Relaxed structures: R-3m PdCoO2(01-12) on Pm-3m Ti3AlC(100)

2 cells of PdCoO2(01-12) on 2 of Ti3AlC(100), with [01-1-1] along [011]; the film is strained by +4.5% and −4.0% in the plane and +0.4% along its normal. The learned potential PET-MAD placed the film on the substrate, for up to three pairs of terminations. DFT then relaxed up to 6 Å on each side of the interface, with the rest of the substrate held and the rest of the film rigid, and the same atoms of each slab alone.

The interface (6 Al, 6 C, 10 Co, 20 O, 10 Pd and 18 Ti atoms), relaxed in r2SCAN+rVV10:
70
Lattice="4.163 4.163 0 -4.163 4.163 0 0 0 35.84" pbc="T T F"
C -2.082 6.243 6.632
C 2.081 6.243 6.632
Ti -0.001 2.081 6.919
Ti -2.083 4.161 6.919
Ti 2.08 4.161 6.919
Ti 0 6.244 6.919
Al -0.001 0.001 8.818
Ti 2.08 2.081 8.848
Al -0.001 4.164 8.818
Ti 2.08 6.244 8.848
Ti -0.004 2.078 10.914
C 2.078 2.08 10.904
Ti -2.08 4.162 10.916
Ti 2.083 4.162 10.916
Ti -0.004 6.241 10.914
C 2.078 6.243 10.904
Ti -2.072 2.09 12.978
Ti 2.07 2.07 12.983
Al 0.002 4.164 12.972
Al 4.161 4.161 12.976
Ti 2.076 4.157 15.041
Ti -0.007 6.24 15.041
Ti 0.006 2.104 15.053
C 2.079 2.08 15.082
Ti -2.06 4.17 15.053
C 2.079 6.243 15.063
Al 4.111 4.114 17.007
Al 0.029 4.193 17.078
Ti -2.018 2.149 17.166
Ti 2.105 2.105 17.216
O 3.014 5.071 18.474
O 0.902 7.183 18.473
Co 3.257 3.264 19.116
Pd 0.19 2.269 19.185
Pd -1.9 4.359 19.186
Co 1.161 5.33 19.168
O 1.537 3.598 19.802
O -0.572 5.706 19.802
O 1.641 5.811 21.042
O 3.728 3.735 21.077
Pd 0.879 0.886 21.648
Pd -1.203 2.967 21.643
Co 1.937 4.016 21.608
Co -0.154 6.107 21.608
O 2.22 2.227 22.176
O 0.135 4.306 22.174
O 2.306 4.396 23.415
O 0.226 6.476 23.415
Pd -0.527 1.558 23.976
Co 2.594 2.603 23.975
Pd -2.608 3.64 23.976
Co 0.513 4.684 23.975
O 0.803 2.891 24.525
O -1.279 4.973 24.525
O 2.97 2.977 25.776
O 0.888 5.058 25.776
Pd 0.141 0.146 26.313
Pd -1.941 2.228 26.313
Co 1.18 3.27 26.341
Co -0.902 5.352 26.341
O 1.472 1.48 26.879
O -0.61 3.561 26.879
O 1.54 3.63 28.167
O -0.542 5.712 28.167
Pd 2.906 4.996 28.611
Pd 0.824 7.077 28.611
Co 1.776 1.785 28.668
Co -0.306 3.866 28.668
O 0.042 2.133 29.242
O -2.039 4.215 29.242

The strained slab of R-3m PdCoO2(01-12) alone (10 Co, 20 O and 10 Pd atoms), relaxed in r2SCAN+rVV10:
40
Lattice="4.163 4.163 0 -4.163 4.163 0 0 0 24" pbc="T T F"
O 3.074 5.169 6.73
O 0.992 7.25 6.73
Co 3.418 3.431 7.301
Co 1.336 5.513 7.301
Pd 0.215 2.31 7.354
Pd -1.866 4.392 7.354
O 1.577 3.671 7.821
O -0.505 5.753 7.821
O 3.728 3.741 9.092
O 1.647 5.822 9.092
Co 1.934 4.029 9.632
Co -0.147 6.111 9.632
Pd 0.893 0.905 9.654
Pd -1.189 2.986 9.654
O 2.223 2.236 10.197
O 0.141 4.317 10.197
O 2.311 4.405 11.446
O 0.229 6.486 11.446
Pd -0.521 1.569 12.003
Co 2.6 2.614 12.001
Pd -2.603 3.651 12.003
Co 0.519 4.695 12.001
O 0.809 2.902 12.552
O -1.273 4.984 12.552
O 2.975 2.988 13.803
O 0.894 5.069 13.803
Pd 0.146 0.157 14.34
Pd -1.935 2.239 14.34
Co 1.186 3.281 14.367
Co -0.896 5.363 14.367
O 1.477 1.491 14.906
O -0.604 3.572 14.906
O 1.545 3.641 16.194
O -0.536 5.723 16.194
Pd 2.911 5.007 16.638
Pd 0.83 7.089 16.638
Co 1.781 1.796 16.695
Co -0.3 3.878 16.695
O 0.048 2.144 17.269
O -2.033 4.226 17.269

The interface (6 Al, 6 C, 10 Co, 20 O, 10 Pd and 18 Ti atoms), relaxed in r2SCAN+rVV10:
70
Lattice="4.163 4.163 0 -4.163 4.163 0 0 0 35.84" pbc="T T F"
Ti -2.082 2.083 6.56
Ti 2.081 2.083 6.56
Al -4.16 4.165 6.643
Al 0.003 4.165 6.643
C -2.081 2.081 8.574
Ti 0 2.081 8.583
Ti -2.078 4.162 8.585
Ti 2.085 4.162 8.585
C -2.081 6.244 8.574
Ti 0 6.244 8.583
Ti -2.079 2.082 10.65
Ti -2.079 6.245 10.65
Al 0.001 0.003 10.657
Al 0.001 4.166 10.657
Ti -0.005 1.987 12.708
C -2.089 2.088 12.713
Ti -1.982 4.175 12.696
Ti 1.972 4.17 12.74
Ti -0.01 6.358 12.731
C 2.073 2.093 12.765
Ti -2.073 2.146 14.768
Al -0.015 4.189 14.769
Al 4.107 4.192 14.767
Ti -2.091 6.183 14.871
C -1.972 2.143 16.764
Ti 1.78 4.179 16.932
C -2.061 6.207 17.002
Ti 0.084 6.575 16.977
Ti 0.057 1.66 17.118
Ti -1.548 4.119 17.226
O 1.998 4.392 18.776
O -0.068 6.505 18.822
Co 2.275 2.588 19.209
Co 0.202 4.671 19.188
Pd -0.86 1.588 19.425
Pd -2.956 3.708 19.371
O 0.501 2.923 19.842
O -1.564 4.995 19.819
O 2.653 3.004 21.058
O 0.582 5.1 21.122
Co 0.87 3.31 21.655
Pd 3.978 4.334 21.694
Co -1.208 5.382 21.651
Pd 1.888 6.43 21.726
O 1.153 1.51 22.227
O -0.923 3.599 22.233
O 1.24 3.682 23.469
O -0.846 5.767 23.464
Co 1.526 1.892 24.031
Co -0.555 3.973 24.031
Pd 2.568 5.011 24.033
Pd 0.486 7.092 24.033
O -0.265 2.18 24.582
O -2.347 4.262 24.582
O 1.901 2.266 25.833
O -0.18 4.348 25.833
Co 0.111 2.559 26.397
Pd 3.235 3.598 26.37
Co -1.97 4.641 26.397
Pd 1.154 5.68 26.37
O 0.403 0.769 26.936
O -1.678 2.85 26.936
O 0.471 2.919 28.223
O -1.61 5.001 28.223
Co 0.707 1.074 28.724
Co -1.374 3.156 28.724
Pd 1.837 4.285 28.668
Pd -0.244 6.367 28.668
O -1.026 1.423 29.298
O -3.107 3.504 29.298
